Relaxed structures from a DFT study of the etch step (*N)2(*NH)GeF + HF(g) + H2O(g) → (*N)2GeF2···*NH2 + H2O(g) (HF adding across the Ge-N back bond (to *NH), with H2O as the proton's relay; Ge in place of the reacting Si atom) on β-Si3N4(0001) with 6.0 NH2 and 6.0 NH per nm²

They can include metastable forms, forms that only their symmetry keeps from distorting, and reference structures, such as a clean host or a free molecule. Many lattices were held, and may come from another functional. Learned potentials proposed many of the starting structures, and made any amorphous part.

A slab (2 F, 1 Ge, 46 H, 68 N, 1 O and 44 Si atoms), relaxed in r2SCAN+rVV10 with the first 60 atoms held:
162
Lattice="13.1581 0 0 -6.5791 11.3953 0 0 0 25" pbc="T T F"
H 10.907 0.976 6
H 6.859 1.361 6
H 1.971 1.461 6
H 4.328 4.775 6
H 0.28 5.159 6
H 8.55 5.26 6
H -2.251 8.573 6
H 6.859 8.958 6
H 1.971 9.058 6
H 4.546 1.866 6.36
H -0.657 2.727 6.36
H 9.269 3.005 6.359
H -2.033 5.664 6.36
H 5.922 6.525 6.36
H 2.689 6.803 6.359
H 4.546 9.463 6.36
H -0.657 10.323 6.36
H -3.89 10.602 6.359
N 8.772 0 7.197
Si 10.487 0.212 7.197
Si 7.731 1.379 7.197
Si 1.52 2.207 7.197
N -0.203 2.392 7.197
N 4.609 2.426 7.197
N 8.752 2.779 7.197
N 2.193 3.798 7.197
Si 3.908 4.011 7.197
Si 1.152 5.177 7.197
Si 8.099 6.006 7.197
N -1.97 6.225 7.197
N 6.376 6.191 7.197
N 2.173 6.577 7.197
N -4.386 7.597 7.197
Si -2.672 7.809 7.197
Si 7.731 8.975 7.197
Si 1.52 9.804 7.197
N -0.203 9.989 7.197
N 4.609 10.023 7.197
N -4.406 10.375 7.197
N 4.386 0 8.649
N 10.985 1.02 8.649
N 1.97 1.372 8.649
N 6.783 1.406 8.649
Si 5.059 1.591 8.649
Si -1.152 2.42 8.649
Si 9.251 3.586 8.649
N -2.193 3.799 8.649
N 4.406 4.818 8.649
N 0.203 5.205 8.649
N 8.549 5.171 8.649
Si -1.52 5.389 8.649
Si 5.427 6.218 8.649
Si 2.672 7.384 8.649
N 4.386 7.597 8.649
N -2.173 8.617 8.649
N 1.97 8.969 8.649
N 6.782 9.003 8.649
Si 5.059 9.188 8.649
Si -1.152 10.017 8.649
Si -3.908 11.183 8.649
N 8.772 0.005 10.13
Si 10.492 0.201 10.103
Si 7.735 1.392 10.102
Si 1.505 2.213 10.083
N -0.222 2.398 10.106
N 4.617 2.415 10.096
N 8.759 2.794 10.096
N 2.192 3.8 10.14
Si 3.915 4.002 10.106
Si 1.158 5.194 10.109
Si 8.085 6.007 10.099
N -1.957 6.213 10.094
N 6.361 6.192 10.091
N 2.182 6.594 10.097
N -4.385 7.593 10.126
Si -2.666 7.797 10.101
Si 7.738 8.979 10.099
Si 1.507 9.809 10.1
N -0.218 9.99 10.093
N 4.618 10.014 10.093
N -4.388 10.371 10.086
N 1.973 1.342 11.491
Si -3.903 11.167 11.548
N 10.987 1.003 11.564
N 6.789 1.417 11.556
Si 5.067 1.583 11.555
Si -1.176 2.411 11.566
Si 9.242 3.611 11.551
N 4.417 4.807 11.557
N 0.222 5.222 11.568
N 8.534 5.181 11.552
Si -1.499 5.395 11.561
Si 5.421 6.214 11.554
Si 2.671 7.413 11.554
N 4.389 7.602 11.644
N -2.175 8.605 11.551
N 1.958 8.984 11.551
N 6.795 9.012 11.551
Si 5.078 9.188 11.554
Si -1.16 10 11.555
N -2.196 3.806 11.655
N -2.189 11.388 11.654
N 4.531 2.459 12.927
N 8.732 2.73 12.926
N 6.428 6.219 12.932
N -2.023 6.266 12.93
N 2.165 6.569 12.946
N -0.157 9.998 12.936
N 4.564 10.055 12.934
N -4.443 10.345 12.938
Si 10.465 0.222 13.027
Si 7.715 1.357 13.018
Ge 1.554 2.232 13.009
N -0.238 2.412 13.015
Si 3.925 4.059 13.04
Si 8.121 6.019 13.014
Si -2.684 7.84 13.022
Si 7.714 8.965 13.024
Si 1.536 9.797 13.024
Si 1.135 5.218 13.055
N 2.221 3.885 13.234
N -4.386 7.608 13.173
N 2.182 11.392 13.177
H -0.468 3.225 13.598
H -2.421 5.633 13.623
H 2.908 6.546 13.644
H 6.092 6.9 13.617
H 4.169 9.418 13.627
H -0.525 10.634 13.641
H 4.296 1.841 13.696
H 9.426 2.8 13.664
H -3.771 10.413 13.699
F 2.125 1.33 14.42
N 6.727 1.314 14.434
N 4.384 4.932 14.445
N 0.14 5.121 14.433
N 8.678 5.183 14.424
N -2.239 8.726 14.432
N 6.71 8.86 14.423
N 2.101 8.99 14.438
N 10.937 1.005 14.504
H 11.595 1.773 14.455
H 6.14 2.11 14.639
H 8.28 4.273 14.611
H 5.353 5.161 14.609
H -0.587 5.791 14.621
H 1.771 8.055 14.631
H -1.255 8.878 14.602
H 6.049 9.607 14.577
H 10.193 1.197 15.161
H 0.403 4.562 15.233
H 7.181 0.971 15.269
H 3.889 4.684 15.29
H 8.685 5.749 15.263
H -2.717 8.444 15.278
H 7.212 8.662 15.28
H 2.133 9.556 15.275
H 0.82 0.38 15.404
H 12.427 0.342 15.488
O 0.085 0.397 16.04
H 0.014 1.878 16.314
F -0.118 2.851 16.355

A slab (2 F, 1 Ge, 46 H, 68 N, 1 O and 44 Si atoms), relaxed in r2SCAN+rVV10 with the first 60 atoms held:
162
Lattice="13.1581 0 0 -6.5791 11.3953 0 0 0 25" pbc="T T F"
H 10.907 0.976 6
H 6.859 1.361 6
H 1.971 1.461 6
H 4.328 4.775 6
H 0.28 5.159 6
H 8.55 5.26 6
H -2.251 8.573 6
H 6.859 8.958 6
H 1.971 9.058 6
H 4.546 1.866 6.36
H -0.657 2.727 6.36
H 9.269 3.005 6.359
H -2.033 5.664 6.36
H 5.922 6.525 6.36
H 2.689 6.803 6.359
H 4.546 9.463 6.36
H -0.657 10.323 6.36
H -3.89 10.602 6.359
N 8.772 0 7.197
Si 10.487 0.212 7.197
Si 7.731 1.379 7.197
Si 1.52 2.207 7.197
N -0.203 2.392 7.197
N 4.609 2.426 7.197
N 8.752 2.779 7.197
N 2.193 3.798 7.197
Si 3.908 4.011 7.197
Si 1.152 5.177 7.197
Si 8.099 6.006 7.197
N -1.97 6.225 7.197
N 6.376 6.191 7.197
N 2.173 6.577 7.197
N -4.386 7.597 7.197
Si -2.672 7.809 7.197
Si 7.731 8.975 7.197
Si 1.52 9.804 7.197
N -0.203 9.989 7.197
N 4.609 10.023 7.197
N -4.406 10.375 7.197
N 4.386 0 8.649
N 10.985 1.02 8.649
N 1.97 1.372 8.649
N 6.783 1.406 8.649
Si 5.059 1.591 8.649
Si -1.152 2.42 8.649
Si 9.251 3.586 8.649
N -2.193 3.799 8.649
N 4.406 4.818 8.649
N 0.203 5.205 8.649
N 8.549 5.171 8.649
Si -1.52 5.389 8.649
Si 5.427 6.218 8.649
Si 2.672 7.384 8.649
N 4.386 7.597 8.649
N -2.173 8.617 8.649
N 1.97 8.969 8.649
N 6.782 9.003 8.649
Si 5.059 9.188 8.649
Si -1.152 10.017 8.649
Si -3.908 11.183 8.649
Si 10.491 0.192 10.098
Si 7.737 1.379 10.097
Si 1.516 2.195 10.135
N -0.219 2.401 10.1
N 4.621 2.415 10.093
N 8.762 2.783 10.092
N 2.195 3.79 10.128
Si 3.913 3.999 10.099
Si 1.165 5.178 10.099
Si 8.087 6.014 10.095
N -1.952 6.218 10.092
N 6.366 6.197 10.085
N 2.174 6.59 10.095
N -4.381 7.598 10.123
Si -2.664 7.803 10.102
Si 7.742 8.987 10.098
Si 1.5 9.803 10.1
N -0.224 9.99 10.097
N 4.621 10.01 10.094
N -4.397 10.388 10.098
N 2.196 11.391 10.121
N 6.8 1.395 11.547
Si -1.214 2.415 11.499
Si 9.234 3.608 11.54
N 4.408 4.824 11.532
N 8.534 5.177 11.544
Si -1.494 5.398 11.55
Si 5.42 6.213 11.541
N 6.791 8.983 11.542
Si 5.08 9.174 11.548
N 10.99 0.99 11.567
N 1.922 1.359 11.591
Si 5.079 1.592 11.555
N 10.953 3.813 11.628
N 0.224 5.185 11.558
Si 2.665 7.406 11.551
N 4.383 7.596 11.64
N -2.175 8.603 11.556
N 1.951 8.977 11.552
Si -1.175 10.012 11.56
Si -3.93 11.195 11.579
N 4.376 0.008 11.661
N 4.654 2.515 12.926
N 8.743 2.72 12.914
N 6.422 6.192 12.922
N -2.005 6.261 12.929
N 2.157 6.563 12.948
N -0.166 9.998 12.941
N 4.574 10.031 12.937
N -4.463 10.296 12.933
Si 10.459 0.185 13.028
Si 7.716 1.356 13.015
N -0.289 2.436 13.009
Si 3.947 4.064 13.014
Si 1.166 5.184 13.023
Si 8.112 5.994 13.008
Si -2.683 7.832 13.024
Si 7.708 8.917 13.012
Si 1.525 9.796 13.02
N 2.248 3.86 13.181
N 8.777 7.572 13.172
N 2.18 11.389 13.153
Ge 1.615 2.169 13.292
H -0.425 3.349 13.49
H -2.375 5.623 13.632
H 2.917 6.517 13.629
H 6.081 6.864 13.613
H 4.148 9.391 13.61
H -0.527 10.642 13.645
H -0.831 1.811 13.671
H 4.328 1.886 13.656
H 9.286 2.979 13.729
H -3.807 10.4 13.702
F 2.76 1.101 14.162
N 6.765 1.308 14.449
N 0.129 5.026 14.383
N 4.351 4.966 14.428
N 8.639 5.149 14.435
N -2.252 8.707 14.439
N 6.706 8.779 14.409
N 2.108 8.997 14.432
N 11.085 0.933 14.454
H 5.32 5.161 14.633
H -0.526 5.755 14.62
H 1.794 8.057 14.626
H -1.28 8.897 14.631
H 6.009 9.48 14.609
H 6.118 2.053 14.656
H 8.106 4.326 14.687
H 11.771 0.424 15.021
H 10.498 1.508 15.04
F 0.992 2.363 15.083
H 0.501 4.523 15.179
H 8.72 5.758 15.24
H 7.219 0.951 15.278
H 3.839 4.679 15.253
H -2.778 8.509 15.279
H 7.164 8.469 15.255
H 2.145 9.564 15.268
H -5.724 10.831 15.291
H 0.652 0.863 15.785
O -6.264 11.345 15.904

A slab (2 F, 1 Ge, 46 H, 68 N, 1 O and 44 Si atoms), relaxed in r2SCAN+rVV10 with the first 60 atoms held:
162
Lattice="13.1581 0 0 -6.5791 11.3953 0 0 0 25" pbc="T T F"
H 10.907 0.976 6
H 6.859 1.361 6
H 1.971 1.461 6
H 4.328 4.775 6
H 0.28 5.159 6
H 8.55 5.26 6
H -2.251 8.573 6
H 6.859 8.958 6
H 1.971 9.058 6
H 4.546 1.866 6.36
H -0.657 2.727 6.36
H 9.269 3.005 6.359
H -2.033 5.664 6.36
H 5.922 6.525 6.36
H 2.689 6.803 6.359
H 4.546 9.463 6.36
H -0.657 10.323 6.36
H -3.89 10.602 6.359
N 8.772 0 7.197
Si 10.487 0.212 7.197
Si 7.731 1.379 7.197
Si 1.52 2.207 7.197
N -0.203 2.392 7.197
N 4.609 2.426 7.197
N 8.752 2.779 7.197
N 2.193 3.798 7.197
Si 3.908 4.011 7.197
Si 1.152 5.177 7.197
Si 8.099 6.006 7.197
N -1.97 6.225 7.197
N 6.376 6.191 7.197
N 2.173 6.577 7.197
N -4.386 7.597 7.197
Si -2.672 7.809 7.197
Si 7.731 8.975 7.197
Si 1.52 9.804 7.197
N -0.203 9.989 7.197
N 4.609 10.023 7.197
N -4.406 10.375 7.197
N 4.386 0 8.649
N 10.985 1.02 8.649
N 1.97 1.372 8.649
N 6.783 1.406 8.649
Si 5.059 1.591 8.649
Si -1.152 2.42 8.649
Si 9.251 3.586 8.649
N -2.193 3.799 8.649
N 4.406 4.818 8.649
N 0.203 5.205 8.649
N 8.549 5.171 8.649
Si -1.52 5.389 8.649
Si 5.427 6.218 8.649
Si 2.672 7.384 8.649
N 4.386 7.597 8.649
N -2.173 8.617 8.649
N 1.97 8.969 8.649
N 6.782 9.003 8.649
Si 5.059 9.188 8.649
Si -1.152 10.017 8.649
Si -3.908 11.183 8.649
N 8.77 0.005 10.129
Si 10.49 0.201 10.1
Si 7.734 1.393 10.103
Si 1.507 2.214 10.084
N -0.222 2.396 10.106
N 4.618 2.415 10.095
N 8.759 2.794 10.095
N 2.192 3.802 10.137
Si 3.916 4.002 10.106
Si 1.158 5.195 10.109
Si 8.086 6.006 10.098
N -1.958 6.212 10.094
N 6.362 6.19 10.091
N 2.18 6.595 10.096
N -4.384 7.592 10.127
Si -2.665 7.798 10.102
Si 7.738 8.978 10.1
Si 1.506 9.809 10.1
N -0.218 9.988 10.094
N 4.619 10.014 10.093
N -4.389 10.37 10.086
N 1.98 1.348 11.489
Si -3.902 11.172 11.545
N 10.981 1.005 11.56
N 6.787 1.421 11.557
Si 5.065 1.585 11.556
Si -1.172 2.408 11.569
Si 9.246 3.606 11.552
N 4.42 4.805 11.557
N 0.221 5.221 11.566
N 8.536 5.179 11.553
Si -1.499 5.393 11.558
Si 5.42 6.212 11.552
Si 2.67 7.413 11.553
N 4.389 7.6 11.64
N -2.176 8.606 11.553
N 1.958 8.985 11.553
N 6.795 9.007 11.551
Si 5.079 9.185 11.551
Si -1.161 10.001 11.557
N -2.193 3.803 11.658
N -2.188 11.39 11.651
N 4.529 2.459 12.929
N 8.736 2.729 12.928
N 6.427 6.226 12.932
N -2.031 6.27 12.92
N 2.168 6.567 12.944
N -0.156 10.004 12.937
N 4.559 10.047 12.932
N -4.449 10.351 12.929
Si 10.466 0.217 13.014
Si 7.712 1.361 13.02
Ge 1.557 2.222 13.018
N -0.235 2.386 13.013
Si 3.92 4.058 13.04
Si 8.121 6.027 13.004
Si -2.686 7.847 13.027
Si 7.714 8.974 13.025
Si 1.536 9.803 13.023
Si 1.134 5.215 13.052
N 8.765 0.004 13.179
N 2.218 3.884 13.231
N -4.389 7.611 13.181
H 9.452 2.733 13.647
H -0.512 3.145 13.642
H -2.356 5.641 13.648
H 2.917 6.534 13.637
H 6.089 6.909 13.612
H 4.155 9.41 13.62
H -0.524 10.638 13.645
H 4.267 1.838 13.689
H -3.851 10.504 13.735
F 2.121 1.339 14.423
N 6.723 1.314 14.434
N 4.377 4.937 14.443
N 0.123 5.132 14.422
N 8.618 5.164 14.447
N -2.233 8.711 14.442
N 6.714 8.883 14.43
N 2.101 8.995 14.44
N 10.944 1.047 14.482
H 11.953 1.149 14.555
H 6.108 2.097 14.607
H 8.127 4.281 14.552
H 5.346 5.168 14.605
H -0.547 5.864 14.601
H 1.781 8.05 14.602
H -1.251 8.869 14.62
H 6.071 9.649 14.576
H 10.6 0.53 15.288
H 7.217 1.055 15.279
H 10.658 2.676 15.272
H 10.074 4.148 15.286
H 0.448 4.719 15.287
H 3.885 4.686 15.29
H 8.442 5.735 15.27
H -2.725 8.452 15.286
H 7.228 8.686 15.28
H 2.045 9.548 15.285
O 10.536 3.481 15.834
H -1.343 3.862 16.576
F -0.517 4.061 17.047

A slab (2 F, 1 Ge, 46 H, 68 N, 1 O and 44 Si atoms), relaxed in r2SCAN+rVV10 with the first 60 atoms held:
162
Lattice="13.1581 0 0 -6.5791 11.3953 0 0 0 25" pbc="T T F"
H 10.907 0.976 6
H 6.859 1.361 6
H 1.971 1.461 6
H 4.328 4.775 6
H 0.28 5.159 6
H 8.55 5.26 6
H -2.251 8.573 6
H 6.859 8.958 6
H 1.971 9.058 6
H 4.546 1.866 6.36
H -0.657 2.727 6.36
H 9.269 3.005 6.359
H -2.033 5.664 6.36
H 5.922 6.525 6.36
H 2.689 6.803 6.359
H 4.546 9.463 6.36
H -0.657 10.323 6.36
H -3.89 10.602 6.359
N 8.772 0 7.197
Si 10.487 0.212 7.197
Si 7.731 1.379 7.197
Si 1.52 2.207 7.197
N -0.203 2.392 7.197
N 4.609 2.426 7.197
N 8.752 2.779 7.197
N 2.193 3.798 7.197
Si 3.908 4.011 7.197
Si 1.152 5.177 7.197
Si 8.099 6.006 7.197
N -1.97 6.225 7.197
N 6.376 6.191 7.197
N 2.173 6.577 7.197
N -4.386 7.597 7.197
Si -2.672 7.809 7.197
Si 7.731 8.975 7.197
Si 1.52 9.804 7.197
N -0.203 9.989 7.197
N 4.609 10.023 7.197
N -4.406 10.375 7.197
N 4.386 0 8.649
N 10.985 1.02 8.649
N 1.97 1.372 8.649
N 6.783 1.406 8.649
Si 5.059 1.591 8.649
Si -1.152 2.42 8.649
Si 9.251 3.586 8.649
N -2.193 3.799 8.649
N 4.406 4.818 8.649
N 0.203 5.205 8.649
N 8.549 5.171 8.649
Si -1.52 5.389 8.649
Si 5.427 6.218 8.649
Si 2.672 7.384 8.649
N 4.386 7.597 8.649
N -2.173 8.617 8.649
N 1.97 8.969 8.649
N 6.782 9.003 8.649
Si 5.059 9.188 8.649
Si -1.152 10.017 8.649
Si -3.908 11.183 8.649
N 8.77 0.005 10.128
Si 10.49 0.201 10.102
Si 7.736 1.394 10.102
Si 1.504 2.215 10.079
N -0.222 2.396 10.107
N 4.615 2.415 10.094
N 8.758 2.795 10.095
N 2.191 3.802 10.143
Si 3.916 4.003 10.108
Si 1.156 5.196 10.11
Si 8.085 6.005 10.101
N -1.957 6.213 10.094
N 6.362 6.193 10.091
N 2.18 6.595 10.098
N -4.384 7.592 10.129
Si -2.665 7.797 10.102
Si 7.738 8.978 10.1
Si 1.507 9.809 10.1
N -0.218 9.988 10.093
N 4.618 10.014 10.092
N -4.387 10.37 10.086
N 1.981 1.343 11.485
Si -3.896 11.167 11.545
N 10.982 1.002 11.559
N 6.789 1.422 11.555
Si 5.068 1.585 11.553
Si -1.181 2.407 11.567
Si 9.241 3.607 11.558
N 4.419 4.807 11.558
N 0.218 5.224 11.571
N 8.531 5.179 11.555
Si -1.506 5.392 11.56
Si 5.421 6.215 11.554
Si 2.674 7.415 11.553
N 4.391 7.605 11.641
N -2.171 8.604 11.554
N 1.956 8.984 11.552
N 6.797 9.016 11.552
Si 5.08 9.191 11.555
Si -1.157 9.999 11.556
N -2.196 3.803 11.65
N -2.184 11.389 11.652
N 4.529 2.462 12.922
N 8.746 2.73 12.937
N 6.428 6.23 12.93
N -2.031 6.259 12.932
N 2.176 6.568 12.947
N -0.156 10.003 12.939
N 4.564 10.057 12.934
N -4.435 10.35 12.934
Si 10.467 0.228 13.028
Si 7.719 1.366 13.016
Ge 1.553 2.247 12.984
N -0.232 2.397 13.007
Si 1.135 5.223 13.049
Si 8.12 6.021 13.016
Si -2.686 7.838 13.023
Si 7.718 8.975 13.024
Si 1.538 9.804 13.022
Si 3.933 4.065 13.05
N 8.761 0.002 13.176
N 2.225 3.893 13.239
N -4.389 7.612 13.179
H 9.502 2.678 13.622
H -0.507 3.153 13.641
H -2.454 5.628 13.615
H 2.931 6.53 13.633
H 6.082 6.901 13.618
H 4.173 9.42 13.629
H -0.518 10.653 13.636
H 4.338 1.848 13.707
H -3.774 10.426 13.703
N 10.868 1.121 14.448
F 2.091 1.35 14.437
N 6.717 1.319 14.43
N 0.13 5.127 14.44
N 8.683 5.188 14.42
N -2.234 8.721 14.436
N 6.717 8.893 14.429
N 2.104 8.994 14.437
N 4.39 4.919 14.454
H -0.582 5.837 14.54
H 11.836 1.354 14.62
H 6.169 2.146 14.632
H 8.379 4.233 14.553
H 5.347 5.175 14.635
H 1.791 8.049 14.611
H -1.247 8.879 14.587
H 6.084 9.667 14.584
H 10.4 0.812 15.289
H 7.213 1.02 15.261
H 3.818 4.815 15.284
H 0.658 5.008 15.3
H 8.627 5.719 15.28
H -2.682 8.392 15.282
H 7.222 8.664 15.276
H 2.085 9.551 15.281
H 1.713 1.936 15.933
F 2.272 4.716 16.679
O 1.481 2.365 16.787
H 1.982 3.787 16.754
H 1.877 1.822 17.474

A slab (2 F, 1 Ge, 46 H, 68 N, 1 O and 44 Si atoms), relaxed in r2SCAN+rVV10 with the first 60 atoms held:
162
Lattice="13.1581 0 0 -6.5791 11.3953 0 0 0 25" pbc="T T F"
H 10.907 0.976 6
H 6.859 1.361 6
H 1.971 1.461 6
H 4.328 4.775 6
H 0.28 5.159 6
H 8.55 5.26 6
H -2.251 8.573 6
H 6.859 8.958 6
H 1.971 9.058 6
H 4.546 1.866 6.36
H -0.657 2.727 6.36
H 9.269 3.005 6.359
H -2.033 5.664 6.36
H 5.922 6.525 6.36
H 2.689 6.803 6.359
H 4.546 9.463 6.36
H -0.657 10.323 6.36
H -3.89 10.602 6.359
N 8.772 0 7.197
Si 10.487 0.212 7.197
Si 7.731 1.379 7.197
Si 1.52 2.207 7.197
N -0.203 2.392 7.197
N 4.609 2.426 7.197
N 8.752 2.779 7.197
N 2.193 3.798 7.197
Si 3.908 4.011 7.197
Si 1.152 5.177 7.197
Si 8.099 6.006 7.197
N -1.97 6.225 7.197
N 6.376 6.191 7.197
N 2.173 6.577 7.197
N -4.386 7.597 7.197
Si -2.672 7.809 7.197
Si 7.731 8.975 7.197
Si 1.52 9.804 7.197
N -0.203 9.989 7.197
N 4.609 10.023 7.197
N -4.406 10.375 7.197
N 4.386 0 8.649
N 10.985 1.02 8.649
N 1.97 1.372 8.649
N 6.783 1.406 8.649
Si 5.059 1.591 8.649
Si -1.152 2.42 8.649
Si 9.251 3.586 8.649
N -2.193 3.799 8.649
N 4.406 4.818 8.649
N 0.203 5.205 8.649
N 8.549 5.171 8.649
Si -1.52 5.389 8.649
Si 5.427 6.218 8.649
Si 2.672 7.384 8.649
N 4.386 7.597 8.649
N -2.173 8.617 8.649
N 1.97 8.969 8.649
N 6.782 9.003 8.649
Si 5.059 9.188 8.649
Si -1.152 10.017 8.649
Si -3.908 11.183 8.649
N 8.769 0.005 10.129
Si 10.489 0.2 10.1
Si 7.735 1.395 10.104
Si 1.507 2.214 10.084
N -0.221 2.396 10.105
N 4.619 2.416 10.095
N 8.761 2.795 10.098
N 2.191 3.803 10.138
Si 3.916 4.002 10.106
Si 1.157 5.194 10.106
Si 8.085 6.005 10.101
N -1.958 6.213 10.093
N 6.361 6.19 10.091
N 2.178 6.596 10.098
N -4.384 7.592 10.124
Si -2.665 7.798 10.102
Si 7.739 8.977 10.099
Si 1.506 9.809 10.1
N -0.217 9.99 10.093
N 4.617 10.013 10.092
N -4.388 10.369 10.086
N 1.986 1.348 11.487
N 6.795 9.006 11.548
Si 5.08 9.183 11.55
Si -3.9 11.171 11.544
N 10.98 1.005 11.558
N 6.79 1.425 11.559
Si 5.066 1.586 11.556
Si -1.174 2.407 11.565
Si 9.243 3.611 11.558
N 4.414 4.806 11.558
N 0.216 5.219 11.565
N 8.533 5.181 11.555
Si -1.506 5.396 11.559
Si 5.421 6.211 11.554
Si 2.67 7.414 11.554
N 4.388 7.599 11.641
N -2.172 8.608 11.55
N 1.957 8.985 11.554
Si -1.158 10.002 11.557
N -2.193 3.804 11.663
N -2.186 11.39 11.651
N 4.525 2.459 12.929
N 8.742 2.73 12.935
N 6.426 6.218 12.932
N -2.023 6.273 12.926
N 2.168 6.566 12.949
N -0.154 10.007 12.937
N 4.561 10.048 12.928
N -4.453 10.353 12.927
Si 10.468 0.217 13.012
Si 7.715 1.366 13.023
Ge 1.564 2.214 13.02
N -0.228 2.371 13.003
Si 3.919 4.058 13.042
Si 1.135 5.213 13.037
Si 8.12 6.021 13.02
Si -2.688 7.848 13.023
Si 7.714 8.972 13.023
Si 1.538 9.806 13.023
N 8.766 0.006 13.181
N 2.213 3.884 13.233
N -4.389 7.613 13.171
H -0.51 3.106 13.648
H -2.441 5.647 13.615
H 2.928 6.514 13.63
H 6.081 6.887 13.622
H 4.166 9.412 13.622
H -0.519 10.651 13.638
H 4.275 1.839 13.694
H 9.446 2.765 13.667
H -3.859 10.51 13.736
F 2.124 1.336 14.426
N 6.721 1.311 14.433
N 4.378 4.935 14.446
N 0.112 5.166 14.437
N 8.688 5.205 14.422
N -2.236 8.718 14.436
N 6.717 8.878 14.429
N 2.108 8.998 14.438
N 10.959 1.025 14.489
H 11.971 1.026 14.595
H 6.124 2.103 14.623
H 8.381 4.268 14.632
H 5.353 5.147 14.602
H -0.438 6.004 14.588
H 1.809 8.046 14.595
H -1.259 8.897 14.615
H 6.082 9.645 14.599
H -1.489 4.13 15.113
H 10.548 0.538 15.283
H 7.203 1.02 15.274
H 11.049 2.702 15.259
H 3.905 4.653 15.295
H 0.595 4.883 15.288
H 8.787 5.758 15.262
H -2.735 8.477 15.281
H 7.223 8.641 15.273
H 2.055 9.544 15.288
O -1.9 3.526 15.764
H -0.578 3.393 16.573
F 0.32 3.454 16.936

A slab (2 F, 1 Ge, 46 H, 68 N, 1 O and 44 Si atoms), relaxed in r2SCAN+rVV10 with the first 60 atoms held:
162
Lattice="13.1581 0 0 -6.5791 11.3953 0 0 0 25" pbc="T T F"
H 10.907 0.976 6
H 6.859 1.361 6
H 1.971 1.461 6
H 4.328 4.775 6
H 0.28 5.159 6
H 8.55 5.26 6
H -2.251 8.573 6
H 6.859 8.958 6
H 1.971 9.058 6
H 4.546 1.866 6.36
H -0.657 2.727 6.36
H 9.269 3.005 6.359
H -2.033 5.664 6.36
H 5.922 6.525 6.36
H 2.689 6.803 6.359
H 4.546 9.463 6.36
H -0.657 10.323 6.36
H -3.89 10.602 6.359
N 8.772 0 7.197
Si 10.487 0.212 7.197
Si 7.731 1.379 7.197
Si 1.52 2.207 7.197
N -0.203 2.392 7.197
N 4.609 2.426 7.197
N 8.752 2.779 7.197
N 2.193 3.798 7.197
Si 3.908 4.011 7.197
Si 1.152 5.177 7.197
Si 8.099 6.006 7.197
N -1.97 6.225 7.197
N 6.376 6.191 7.197
N 2.173 6.577 7.197
N -4.386 7.597 7.197
Si -2.672 7.809 7.197
Si 7.731 8.975 7.197
Si 1.52 9.804 7.197
N -0.203 9.989 7.197
N 4.609 10.023 7.197
N -4.406 10.375 7.197
N 4.386 0 8.649
N 10.985 1.02 8.649
N 1.97 1.372 8.649
N 6.783 1.406 8.649
Si 5.059 1.591 8.649
Si -1.152 2.42 8.649
Si 9.251 3.586 8.649
N -2.193 3.799 8.649
N 4.406 4.818 8.649
N 0.203 5.205 8.649
N 8.549 5.171 8.649
Si -1.52 5.389 8.649
Si 5.427 6.218 8.649
Si 2.672 7.384 8.649
N 4.386 7.597 8.649
N -2.173 8.617 8.649
N 1.97 8.969 8.649
N 6.782 9.003 8.649
Si 5.059 9.188 8.649
Si -1.152 10.017 8.649
Si -3.908 11.183 8.649
N 8.772 0.005 10.129
Si 10.492 0.202 10.103
Si 7.735 1.391 10.102
Si 1.505 2.213 10.083
N -0.222 2.397 10.106
N 4.617 2.414 10.095
N 8.759 2.793 10.096
N 2.192 3.8 10.14
Si 3.916 4.002 10.106
Si 1.158 5.195 10.109
Si 8.085 6.007 10.099
N -1.957 6.213 10.094
N 6.362 6.192 10.091
N 2.182 6.594 10.097
N -4.385 7.593 10.125
Si -2.666 7.797 10.101
Si 7.738 8.978 10.099
Si 1.507 9.809 10.1
N -0.217 9.989 10.093
N 4.618 10.014 10.093
N -4.388 10.371 10.086
N 1.974 1.342 11.49
N 6.795 9.011 11.55
Si -3.902 11.167 11.548
N 10.987 1.004 11.563
N 6.789 1.417 11.555
Si 5.067 1.583 11.555
Si -1.176 2.411 11.566
Si 9.242 3.611 11.551
N 4.418 4.808 11.556
N 0.222 5.223 11.568
N 8.534 5.182 11.552
Si -1.5 5.396 11.561
Si 5.421 6.215 11.553
Si 2.671 7.414 11.554
N 4.389 7.603 11.644
N -2.175 8.605 11.551
N 1.958 8.984 11.552
Si 5.078 9.189 11.555
Si -1.159 9.999 11.556
N -2.195 3.806 11.656
N -2.188 11.388 11.655
N 4.532 2.46 12.926
N 8.729 2.732 12.926
N 6.427 6.221 12.931
N -2.023 6.268 12.93
N 2.164 6.571 12.947
N -0.156 9.995 12.937
N 4.567 10.058 12.935
N -4.446 10.346 12.938
Si 10.464 0.223 13.026
Si 7.714 1.358 13.018
Ge 1.557 2.232 13.007
N -0.236 2.412 13.015
Si 3.926 4.06 13.04
Si 8.12 6.019 13.013
Si -2.686 7.841 13.023
Si 7.712 8.965 13.024
Si 1.537 9.797 13.025
Si 1.135 5.218 13.054
N 2.222 3.887 13.232
N -4.387 7.608 13.173
N 2.182 11.393 13.176
H -0.463 3.227 13.596
H -2.417 5.635 13.626
H 2.908 6.545 13.645
H 6.089 6.899 13.617
H 4.176 9.421 13.63
H -0.527 10.629 13.644
H 4.296 1.843 13.696
H 9.416 2.811 13.668
H -3.774 10.416 13.699
F 2.137 1.33 14.413
N 6.729 1.313 14.434
H 11.59 1.781 14.446
N 4.387 4.934 14.443
N 0.135 5.114 14.43
N 8.673 5.184 14.426
N -2.247 8.728 14.434
N 6.711 8.859 14.424
N 2.106 8.994 14.44
N 10.937 1.009 14.502
H 6.14 2.107 14.645
H 8.268 4.276 14.612
H 5.356 5.162 14.603
H -0.581 5.794 14.626
H 1.78 8.06 14.638
H -1.265 8.876 14.618
H 6.055 9.609 14.587
H 10.193 1.202 15.159
H 0.414 4.567 15.233
H 7.176 0.958 15.268
H 3.897 4.684 15.292
H 8.67 5.752 15.264
H -2.743 8.463 15.275
H 7.216 8.651 15.276
H 2.143 9.563 15.275
H 0.818 0.371 15.375
H 12.424 0.359 15.473
O 0.089 0.4 16.017
H 0.067 1.878 16.308
F -0.025 2.855 16.371
